Relaxed structures from a DFT study of an O vacancy near the interface of amorphous HfO2 on amorphous InGa3Zn2O8

They can include metastable forms and reference structures, such as a clean host or a free molecule. Learned potentials proposed many of the starting structures, and made any amorphous part.

A periodic cell (Ga30Hf40In10O159Zn20), relaxed in r2SCAN:
259
Lattice="11 0 0 0 11 0 0 0 25.96" pbc="T T T"
O 6.31 8.358 0.001
O 1.103 1.28 0.33
Ga 1.82 9.276 0.538
O 4.331 10.973 0.624
Ga 0.824 4.39 0.7
O 4.511 5.688 0.747
O 0.655 7.876 0.723
In 8.918 2.875 0.838
O 3.502 8.428 0.886
O 10.366 5.677 1.004
Zn 4.785 1.857 1.051
O 7.708 9.865 1.363
O 7.254 5.843 1.646
Zn 7.134 7.884 1.745
Zn 7.295 0.748 1.783
O 1.909 5.484 1.849
In 9.79 9.884 1.784
O 0.972 10.301 1.879
Ga 1.431 1.367 2.104
O 6.303 2.646 2.117
Zn 5.746 4.627 2.079
Ga 4.517 9.75 2.051
O 9.298 1.002 2.313
O 3.233 2.038 2.265
O 0.723 3.197 2.291
Ga 0.535 6.763 2.279
O 9.15 7.737 2.312
In 3.481 6.786 2.471
Ga 8.911 5.65 2.612
O 8.956 3.772 2.767
Zn 2.804 3.829 2.87
O 5.259 8.076 2.855
O 5.772 0.052 2.993
O 1.698 7.899 3.144
O 3.332 10.161 3.417
O 4.348 4.964 3.458
O 10.615 5.85 3.634
Zn 7.521 2.864 3.692
Ga 1.487 9.694 3.672
Zn 4.048 0.96 3.759
Ga 0.234 4.131 3.884
O 1.158 0.818 3.963
O 10.238 9.742 3.951
O 8.125 6.14 4.312
In 10.056 0.897 4.367
In 9.079 8.01 4.469
Ga 6.756 10.669 4.486
O 1.957 4.293 4.646
Ga 5.457 7.908 4.709
O 7.109 8.912 4.72
O 8.011 1.039 4.902
O 3.451 6.975 4.872
O 10.37 2.973 5.024
O 6.579 3.594 5.153
Ga 3.514 5.146 5.221
O 3.662 1.937 5.309
Ga 7.185 5.237 5.567
O 1.609 9.419 5.552
O 5.838 6.458 5.743
O 5.882 0.297 5.974
In 1.844 1.25 6.001
Ga 2.747 8.124 6.105
Zn 5.023 2.915 6.2
O 4.573 8.761 6.326
O 9.76 7.947 6.434
O 10.792 0.383 6.487
Zn 10.995 9.396 6.645
Ga 7.473 1.179 6.756
Ga 10.467 3.437 6.796
O 4.076 4.557 6.881
Ga 4.738 10.447 7.108
O 7.943 5.242 7.277
O 10.548 5.188 7.271
O 3.018 0.049 7.395
O 1.029 2.633 7.361
Zn 5.646 7.315 7.422
O 9.082 2.368 7.538
O 6.31 2.361 7.585
Ga 9.125 6.669 7.599
O 2.043 7.503 7.691
O 8.328 10.814 7.764
Ga 9.954 0.685 8.181
Zn 0.939 5.944 8.243
O 7.411 7.709 8.204
O 0.387 9.896 8.637
O 5.783 10.452 8.604
In 7.691 3.652 8.675
Ga 4.212 4.706 8.8
Ga 7.451 9.479 8.834
O 4.551 6.708 8.891
Ga 2.2 10.385 8.909
Zn 1.789 2.692 9.04
Zn 5.489 1.558 9.186
O 3.782 2.9 9.161
O 10.209 6.953 9.186
Ga 2.855 7.443 9.434
O 6.014 4.668 9.594
O 2.369 5.515 9.579
O 3.469 9.226 9.579
O 1.97 0.811 10.003
O 9.936 1.062 10.026
Ga 10.717 8.751 9.99
O 7.198 2.086 10.085
O 8.944 9.394 10.109
In 6.338 6.689 10.178
O 8.871 4.201 10.436
O 6.429 8.876 10.47
O 1.337 7.897 10.577
Ga 9.57 5.91 10.654
Ga 4.871 9.925 10.686
O 4.867 0.746 10.796
O 1.143 3.193 10.774
Ga 8.329 0.958 10.997
Zn 0.499 0.495 11.161
In 3.347 2.047 11.212
O 8.169 6.91 11.159
Ga 1.851 4.873 11.399
Zn 7.25 3.497 11.565
O 3.547 4.087 11.668
O 10.981 5.376 11.678
Ga 7.959 8.846 11.668
O 0.075 9.649 11.839
O 5.112 6.724 11.872
In 10.295 3.166 12.014
O 7.7 10.716 12.201
O 4.522 9.411 12.399
O 8.388 2.12 12.494
Ga 4.762 5.098 12.51
Ga 1.139 8.094 12.478
O 2.102 6.376 12.795
O 0.033 1.323 12.863
O 2.867 1.011 12.951
O 6.217 4.103 12.982
Zn 5.701 8.101 13.201
O 1.296 3.788 13.348
O 10.593 7.47 13.407
O 7.602 8.284 13.359
Zn 10.361 10.431 13.464
Zn 3.468 10.264 13.65
O 9.701 4.23 13.779
Hf 0.228 5.572 13.858
O 2.124 8.656 14.041
Hf 7.425 0.821 14.082
Hf 1.628 2.031 14.107
O 4.27 5.267 14.343
Zn 8.935 7.54 14.527
O 5.751 2.017 14.709
Hf 3.172 6.949 14.687
O 8.897 10.676 14.741
O 4.911 7.965 14.966
Hf 5.652 4.001 15.052
O 0.439 10.675 15.084
O 8.519 2.142 15.326
O 1.639 5.714 15.342
O 6.12 10.616 15.287
O 3.107 2.539 15.508
O 3.267 10.636 15.54
O 7.247 5.06 15.577
O 10.043 5.975 15.602
O 0.52 2.059 15.806
Hf 9.072 4.134 15.762
Hf 9.945 0.823 16.121
Hf 4.622 0.993 16.129
O 7.939 7.912 16.136
Hf 1.563 9.436 16.148
Hf 6.146 8.858 16.439
O 2.706 7.665 16.593
O 10.985 8.098 16.724
O 5.386 3.879 17.039
O 10.931 4.073 16.995
Hf 0.669 6.19 17.073
Hf 1.838 2.958 17.184
O 5.45 7.155 17.54
O 10.044 10.365 17.539
O 5.952 1.162 17.649
O 8.407 4.244 17.679
Hf 9.113 8.464 17.746
Hf 6.804 5.595 17.802
O 3.481 1.818 17.9
O 9.5 1.798 17.917
O 7.451 9.643 17.95
O 4.908 9.681 17.947
O 2.099 10.076 17.9
O 2.162 4.808 18.007
Hf 3.663 8.042 18.44
O 1.018 1.779 18.622
O 8.21 6.806 18.654
Hf 5.277 2.802 18.831
Hf 10.02 3.614 18.859
O 10.719 5.717 18.873
O 1.63 7.465 18.968
Hf 2.654 0.445 19.322
Hf 10.019 0.383 19.289
Hf 6.379 10.883 19.261
O 5.998 4.764 19.403
O 10.108 8.386 19.55
O 3.82 6.456 19.726
O 6.915 2.082 19.83
Hf 1.755 5.583 19.928
O 4.617 0.875 20.004
O 3.216 9.376 20.09
O 8.79 4.467 20.206
O 0.735 10.757 20.193
O 8.328 10.751 20.163
O 0.68 3.865 20.3
O 4.156 3.386 20.44
Hf 9.442 6.44 20.411
Hf 0.948 8.723 20.516
O 9.758 2.055 20.554
O 6.124 9.664 20.984
O 2.35 1.551 21.121
Hf 4.733 5.259 21.187
O 0.403 6.735 21.248
Hf 7.681 3.167 21.34
O 8.021 7.58 21.308
Hf 0.547 2.232 21.485
O 2.635 5.496 21.747
Hf 8.107 9.514 21.826
Hf 4.342 8.946 21.874
O 10.268 9.405 21.923
Hf 4.178 1.933 21.99
O 6.636 4.785 21.96
O 5.316 7.075 22.089
O 2.267 8.367 22.145
O 6.207 1.989 22.438
O 9.156 5.599 22.384
O 4.119 10.862 22.493
O 4.248 3.901 22.925
O 0.441 3.465 23.041
Hf 7.27 6.522 22.968
Hf 1.635 6.679 23.087
O 0.4 0.897 23.227
O 8.491 2.919 23.261
O 8.67 10.677 23.484
O 7.372 8.518 23.57
Hf 10.672 10.075 23.739
Hf 9.818 4.422 23.863
O 0.279 8.115 23.931
O 3.178 1.66 23.979
O 4.319 8.832 24.006
Hf 6.902 1.987 24.362
O 0.316 5.73 24.43
O 3.182 6.294 24.357
O 6.012 0.138 24.517
Hf 3.855 10.756 24.531
Hf 1.297 2.163 24.633
O 5.914 5.802 24.551
O 8.604 6.144 24.735
Hf 4.093 4.428 24.809
O 1.897 10.11 24.877
Hf 7.517 9.89 25.166
Hf 4.72 7.349 25.348
O 5.391 2.896 25.39
Hf 10.251 7.216 25.404
O 2.292 3.807 25.532
O 9.619 9.313 25.524
O 10.63 3.327 25.551
O 8.008 1.061 25.812
Zn 7.402 4.959 25.817

A periodic cell (Ga30Hf40In10O159Zn20, charge +2), relaxed in r2SCAN:
259
Lattice="11 0 0 0 11 0 0 0 25.96" pbc="T T T"
O 8.171 1.654 0.008
O 6.441 8.063 0.031
Ga 0.885 4.805 0.218
O 0.659 1.352 0.381
Ga 1.808 9.288 0.565
O 4.296 10.97 0.63
O 4.568 5.685 0.705
O 0.596 7.923 0.711
O 3.494 8.435 0.87
Zn 4.775 1.86 1.014
O 10.293 5.796 0.986
In 9.801 2.467 1.166
O 7.629 10.004 1.247
Zn 7.288 0.901 1.689
O 1.874 5.471 1.681
O 7.2 5.815 1.796
In 9.744 9.819 1.848
O 0.991 10.319 1.897
Zn 7.071 7.999 1.962
Ga 1.419 1.267 2.14
Zn 5.738 4.53 2.136
Ga 4.493 9.787 2.098
O 3.165 2.009 2.176
O 6.194 2.6 2.172
Ga 0.534 6.731 2.256
O 9.027 7.816 2.322
O 0.604 3.035 2.388
O 9.329 0.835 2.467
In 3.488 6.748 2.471
O 8.897 3.692 2.62
Ga 8.914 5.561 2.59
Zn 2.67 3.818 2.73
O 5.221 8.088 2.861
O 5.759 0.049 2.98
O 1.719 7.867 3.083
O 4.258 4.911 3.384
O 3.304 10.178 3.437
O 10.614 5.795 3.577
Zn 4.059 1 3.732
Zn 7.553 2.815 3.68
Ga 1.473 9.652 3.727
Ga 0.199 4.066 3.922
O 1.168 0.743 4.038
O 10.315 9.637 3.984
O 8.202 6.059 4.317
In 10.086 0.794 4.522
In 9.096 7.945 4.514
Ga 6.748 10.656 4.465
O 1.932 4.274 4.567
O 7.116 8.881 4.611
Ga 5.441 7.894 4.73
O 8.012 0.998 4.92
O 3.466 6.915 4.86
O 10.271 2.954 5.047
O 6.564 3.583 5.084
Ga 3.491 5.068 5.183
O 3.675 1.965 5.278
Ga 7.212 5.192 5.562
O 1.617 9.309 5.576
O 5.891 6.442 5.715
O 5.879 0.231 5.973
In 1.897 1.232 6.029
Ga 2.764 8.033 6.134
Zn 5.053 2.899 6.193
O 4.581 8.7 6.333
O 10.828 0.326 6.544
O 9.752 7.906 6.472
Zn 0.037 9.314 6.711
Ga 7.462 1.105 6.779
Ga 10.45 3.398 6.825
O 4.085 4.538 6.85
Ga 4.745 10.385 7.124
O 1.06 2.646 7.327
O 7.939 5.191 7.277
O 10.54 5.151 7.291
O 3.029 0.004 7.394
Zn 5.665 7.224 7.424
O 6.319 2.324 7.57
O 9.092 2.306 7.569
Ga 9.123 6.617 7.63
O 2.036 7.448 7.712
O 8.336 10.747 7.763
Ga 9.946 0.623 8.218
O 7.413 7.652 8.224
Zn 0.929 5.893 8.282
O 5.798 10.42 8.608
In 7.697 3.607 8.68
O 0.391 9.852 8.665
Ga 4.212 4.67 8.793
O 4.551 6.657 8.886
Ga 7.455 9.426 8.851
Ga 2.206 10.347 8.918
Zn 1.777 2.663 9.033
O 3.778 2.869 9.145
Zn 5.475 1.535 9.182
O 10.211 6.914 9.211
Ga 2.86 7.401 9.451
O 6.018 4.626 9.596
O 2.372 5.477 9.596
O 3.482 9.185 9.564
O 1.962 0.783 9.992
O 9.927 1.022 10.049
Ga 10.72 8.71 10.017
O 7.189 2.047 10.083
O 8.947 9.351 10.124
In 6.338 6.65 10.188
O 8.875 4.168 10.443
O 6.43 8.842 10.481
O 1.347 7.868 10.594
Ga 9.564 5.88 10.676
Ga 4.872 9.893 10.683
O 4.855 0.714 10.79
O 1.139 3.154 10.771
Ga 8.317 0.93 11.011
Zn 0.501 0.468 11.168
In 3.335 2.011 11.21
O 8.161 6.873 11.186
Ga 1.851 4.826 11.404
Zn 7.229 3.475 11.543
O 3.547 4.045 11.675
O 10.986 5.34 11.686
Ga 7.957 8.814 11.683
O 5.08 6.708 11.856
O 0.082 9.626 11.856
In 10.279 3.145 12.008
O 7.709 10.687 12.219
O 4.505 9.381 12.393
O 8.359 2.107 12.504
Ga 4.747 5.082 12.5
Ga 1.144 8.072 12.489
O 2.11 6.354 12.812
O 0.002 1.307 12.86
O 2.845 0.983 12.954
O 6.243 4.136 12.967
Zn 5.689 8.073 13.185
O 1.3 3.757 13.345
O 10.593 7.437 13.403
O 7.586 8.262 13.376
Zn 10.352 10.413 13.468
Zn 3.464 10.247 13.64
O 9.713 4.206 13.798
Hf 0.246 5.545 13.855
Hf 7.428 0.819 14.076
Hf 1.592 1.991 14.105
O 2.114 8.644 14.062
O 4.287 5.255 14.346
Zn 8.93 7.495 14.509
O 5.746 2.028 14.683
Hf 3.179 6.933 14.684
O 8.903 10.675 14.757
Hf 5.707 4.018 15.015
O 4.915 7.96 14.966
O 0.465 10.72 15.079
O 8.503 2.145 15.345
O 6.111 10.626 15.274
O 1.658 5.688 15.35
O 3.074 2.505 15.509
O 3.284 10.618 15.542
O 7.293 5.079 15.583
O 10.066 5.971 15.609
O 0.484 2.097 15.818
Hf 9.102 4.121 15.772
Hf 9.94 0.834 16.123
Hf 4.613 1.01 16.094
O 7.945 7.902 16.132
Hf 1.575 9.454 16.134
Hf 6.163 8.869 16.401
O 2.704 7.664 16.594
O 10.995 8.115 16.71
O 5.406 3.908 17.006
O 10.943 4.094 17.024
Hf 0.68 6.206 17.049
Hf 1.839 2.975 17.171
O 5.467 7.18 17.534
O 10.085 10.386 17.547
O 5.951 1.188 17.62
O 8.427 4.261 17.703
Hf 9.133 8.492 17.709
Hf 6.834 5.627 17.759
O 3.486 1.84 17.895
O 9.514 1.815 17.939
O 7.481 9.685 17.904
O 2.116 10.079 17.913
O 2.174 4.816 18.01
O 4.938 9.696 17.954
Hf 3.688 8.057 18.407
O 8.253 6.833 18.631
O 1.034 1.817 18.666
Hf 5.288 2.839 18.777
Hf 10.031 3.64 18.868
O 10.758 5.744 18.887
O 1.654 7.498 18.97
Hf 6.379 10.899 19.198
Hf 10.024 0.396 19.292
Hf 2.667 0.473 19.302
O 6.008 4.799 19.363
O 10.139 8.439 19.541
O 3.823 6.452 19.678
O 6.924 2.119 19.791
Hf 1.776 5.605 19.905
O 4.635 0.893 19.998
O 3.238 9.387 20.099
O 8.317 10.774 20.149
O 8.827 4.503 20.248
O 0.748 10.797 20.217
O 0.696 3.896 20.34
O 4.166 3.402 20.4
Hf 9.474 6.506 20.368
Hf 0.991 8.76 20.473
O 9.752 2.071 20.594
O 6.128 9.704 20.972
Hf 4.751 5.276 21.111
O 2.395 1.536 21.151
O 0.44 6.807 21.246
O 8.001 7.635 21.242
Hf 7.705 3.147 21.297
Hf 0.594 2.234 21.45
O 2.665 5.557 21.74
Hf 4.373 8.996 21.843
Hf 8.081 9.555 21.797
Hf 4.24 1.941 21.942
O 6.66 4.79 21.898
O 10.201 9.485 21.935
O 5.332 7.113 22.001
O 2.285 8.453 22.183
O 6.274 1.98 22.431
O 9.233 5.75 22.371
O 4.2 10.904 22.535
Hf 7.257 6.518 22.846
O 4.277 3.885 22.873
Hf 1.659 6.763 23.037
O 0.511 3.455 23.052
O 0.38 0.918 23.235
O 8.48 3.053 23.325
O 7.388 8.468 23.549
O 8.582 10.735 23.555
Hf 9.866 4.459 23.748
Hf 10.609 10.121 23.736
O 0.227 8.149 23.916
O 4.378 8.87 24.02
O 3.161 1.663 24.056
Hf 6.983 1.939 24.377
O 5.83 5.864 24.408
O 3.157 6.308 24.367
O 0.403 5.783 24.527
Hf 1.266 2.153 24.646
Hf 3.846 10.785 24.556
O 6.093 0.144 24.681
Hf 4.164 4.41 24.74
O 8.598 6.02 24.73
O 1.897 10.199 24.936
Hf 7.472 9.735 25.145
Hf 4.606 7.38 25.343
O 5.5 2.938 25.351
O 2.324 3.8 25.435
Hf 10.178 7.287 25.392
O 10.599 3.523 25.494
O 9.556 9.312 25.527
Zn 7.076 5.915 25.905

A periodic cell (Ga30Hf40In10O159Zn20), relaxed in r2SCAN:
259
Lattice="11 0 0 0 11 0 0 0 25.96" pbc="T T T"
O 8.23 1.768 0.002
Ga 0.898 4.867 0.137
O 6.07 8.496 0.147
O 0.688 1.387 0.429
Ga 1.767 9.386 0.536
O 4.256 0.006 0.656
O 4.452 5.719 0.745
O 0.457 8.097 0.813
O 10.247 5.864 0.911
O 3.373 8.454 0.926
Zn 4.776 1.873 1.042
O 7.757 10.071 1.141
In 9.841 2.515 1.172
O 7.236 5.762 1.467
Zn 7.327 0.9 1.617
O 1.798 5.513 1.656
Zn 7.023 7.802 1.709
In 9.778 9.837 1.796
Zn 5.706 4.605 1.975
Ga 4.535 9.738 2.043
O 1.058 10.379 1.953
O 6.211 2.647 2.138
Ga 1.439 1.29 2.173
O 3.177 2.031 2.223
Ga 0.482 6.782 2.235
O 8.921 7.808 2.294
O 0.621 3.049 2.436
O 9.361 0.881 2.471
Ga 8.861 5.624 2.477
In 3.434 6.762 2.489
O 8.941 3.75 2.631
Zn 2.63 3.848 2.726
O 5.234 8.028 2.849
O 5.801 0.038 2.933
O 1.679 7.841 3.153
O 4.25 4.905 3.373
O 10.541 5.848 3.548
O 3.381 10.124 3.463
Zn 7.53 2.875 3.605
Zn 4.073 0.962 3.724
Ga 1.526 9.649 3.723
Ga 0.132 4.117 3.906
O 10.282 9.625 3.958
O 1.185 0.734 4.082
O 8.062 6.072 4.2
Ga 6.745 10.646 4.442
In 10.084 0.787 4.497
In 9.027 7.943 4.453
O 1.879 4.335 4.569
Ga 5.441 7.865 4.711
O 7.078 8.883 4.715
O 8.02 0.957 4.935
O 3.467 6.909 4.874
O 10.261 2.961 5.046
O 6.61 3.535 5.113
Ga 3.478 5.057 5.166
O 3.674 1.967 5.26
Ga 7.198 5.185 5.526
O 1.614 9.312 5.589
O 5.87 6.418 5.732
O 5.851 0.238 5.952
In 1.9 1.236 6.028
Ga 2.752 8.023 6.136
Zn 5.058 2.887 6.168
O 9.716 7.881 6.426
O 4.566 8.681 6.354
O 10.804 0.315 6.553
Zn 10.99 9.307 6.659
Ga 7.441 1.093 6.754
Ga 10.443 3.388 6.814
O 4.068 4.514 6.846
Ga 4.739 10.374 7.106
O 7.942 5.18 7.244
O 1.053 2.639 7.33
O 10.535 5.139 7.297
O 3.029 0.009 7.4
Zn 5.648 7.23 7.423
O 6.303 2.304 7.576
O 9.085 2.305 7.574
Ga 9.115 6.606 7.611
O 2.032 7.42 7.718
O 8.302 10.744 7.781
Ga 9.918 0.617 8.208
O 7.398 7.633 8.243
Zn 0.928 5.869 8.281
O 5.77 10.392 8.614
In 7.686 3.597 8.661
O 0.381 9.807 8.653
Ga 4.207 4.656 8.778
O 4.54 6.644 8.896
Ga 7.439 9.411 8.86
Ga 2.186 10.328 8.898
Zn 1.764 2.652 9.035
Zn 5.459 1.522 9.184
O 3.766 2.862 9.16
O 10.193 6.895 9.208
Ga 2.843 7.38 9.459
O 6.015 4.615 9.584
O 2.359 5.458 9.612
O 3.449 9.167 9.58
O 1.939 0.764 9.978
O 9.906 0.994 10.043
Ga 10.71 8.684 10.013
O 7.173 2.04 10.087
O 8.938 9.324 10.135
In 6.328 6.636 10.192
O 8.859 4.157 10.437
O 6.42 8.829 10.495
O 1.324 7.831 10.611
Ga 9.553 5.866 10.678
Ga 4.855 9.88 10.676
O 4.832 0.702 10.792
O 1.132 3.137 10.777
Ga 8.303 0.926 11.018
Zn 0.482 0.439 11.154
In 3.302 1.993 11.217
O 8.149 6.855 11.2
Ga 1.84 4.803 11.426
Zn 7.208 3.472 11.536
O 3.539 4.021 11.706
O 10.962 5.313 11.707
Ga 7.95 8.8 11.701
O 5.077 6.678 11.87
O 0.071 9.598 11.875
In 10.259 3.143 12.037
O 7.702 10.676 12.225
O 4.497 9.36 12.39
O 8.335 2.106 12.507
Ga 4.736 5.059 12.538
Ga 1.119 8.035 12.507
O 10.96 1.285 12.829
O 2.098 6.317 12.833
O 2.789 0.937 12.934
O 6.25 4.133 12.984
Zn 5.679 8.055 13.19
O 1.274 3.711 13.35
O 10.576 7.396 13.429
O 7.584 8.242 13.399
Zn 10.352 10.412 13.478
Zn 3.442 10.219 13.63
O 9.702 4.182 13.852
Hf 0.24 5.509 13.893
Hf 7.406 0.815 14.093
Hf 1.54 1.928 14.12
O 2.091 8.611 14.074
O 4.304 5.237 14.387
Zn 8.909 7.439 14.549
O 5.71 2.03 14.72
Hf 3.171 6.915 14.72
O 8.91 10.68 14.753
O 4.914 7.933 14.973
Hf 5.757 4.021 15.054
O 0.522 10.811 15.069
O 6.111 10.615 15.245
O 8.445 2.134 15.366
O 1.656 5.659 15.382
O 3.001 2.415 15.52
O 3.279 10.568 15.524
O 7.353 5.053 15.622
O 10.08 5.936 15.649
O 0.357 2.222 15.771
Hf 9.152 4.068 15.857
Hf 9.927 0.85 16.127
Hf 4.593 0.965 16.124
O 7.944 7.837 16.186
Hf 1.562 9.456 16.152
Hf 6.165 8.868 16.405
O 2.693 7.666 16.61
O 10.984 8.111 16.714
O 5.401 3.999 17.039
O 10.956 4.117 17.117
Hf 0.686 6.207 17.097
Hf 1.818 2.98 17.176
O 10.129 10.39 17.523
O 5.981 1.263 17.581
O 5.483 7.235 17.583
Hf 9.137 8.496 17.749
O 8.443 4.303 17.787
Hf 6.853 5.666 17.804
O 4.928 9.789 17.84
O 3.508 1.864 17.894
O 9.525 1.854 17.913
O 7.504 9.721 17.853
O 2.167 10.052 17.908
O 2.188 4.824 18.018
Hf 3.681 8.119 18.445
O 1.056 1.745 18.579
O 8.238 6.867 18.729
Hf 5.295 2.868 18.791
O 10.746 5.78 18.939
Hf 10.043 3.674 18.956
O 1.655 7.53 19.005
Hf 6.431 10.972 19.158
Hf 10.095 0.436 19.266
Hf 2.729 0.462 19.311
O 6.088 4.8 19.43
O 10.133 8.441 19.555
O 3.828 6.451 19.651
O 6.947 2.166 19.791
Hf 1.794 5.634 19.92
O 4.678 0.941 19.974
O 3.324 9.436 20.099
O 8.359 10.832 20.099
O 0.801 10.796 20.193
O 0.77 3.882 20.305
O 4.188 3.429 20.419
O 8.93 4.557 20.431
O 9.871 2.085 20.518
Hf 9.466 6.555 20.489
Hf 0.969 8.787 20.532
O 6.128 9.711 20.768
O 2.421 1.535 21.128
Hf 4.747 5.313 21.148
Hf 7.583 3.283 21.334
O 0.407 6.788 21.296
O 8.048 7.696 21.366
Hf 0.632 2.255 21.49
O 2.669 5.58 21.74
Hf 8.032 9.638 21.753
Hf 4.478 9.042 21.904
O 10.27 9.474 21.908
Hf 4.235 1.991 21.991
O 6.649 4.932 21.998
O 5.25 7.126 22
O 2.316 8.445 22.121
O 6.242 2.086 22.467
O 4.342 10.956 22.556
O 9.123 5.875 22.724
O 4.273 3.947 22.893
Hf 7.14 6.749 23.027
O 8.583 2.89 23.122
O 0.578 3.466 23.076
Hf 1.668 6.788 23.062
O 0.398 0.962 23.224
O 6.721 8.864 23.223
O 8.626 10.638 23.497
Hf 10.678 10.151 23.719
Hf 9.806 4.343 23.759
O 3.201 1.685 24.007
O 0.37 8.22 23.967
O 4.143 8.879 24.052
Hf 7.004 2.018 24.424
O 3.085 6.299 24.408
O 0.317 5.812 24.497
O 5.797 6.001 24.506
Hf 3.937 10.82 24.576
O 6.166 0.225 24.749
Hf 1.316 2.135 24.678
Hf 4.174 4.476 24.771
O 8.249 7.573 24.76
O 1.894 10.364 24.95
Hf 7.559 9.617 25.077
O 5.47 2.983 25.389
Hf 4.564 7.417 25.4
Hf 10.165 7.384 25.351
O 10.692 3.509 25.486
O 2.356 3.804 25.451
O 9.742 9.551 25.525
Zn 7.661 5.142 25.585
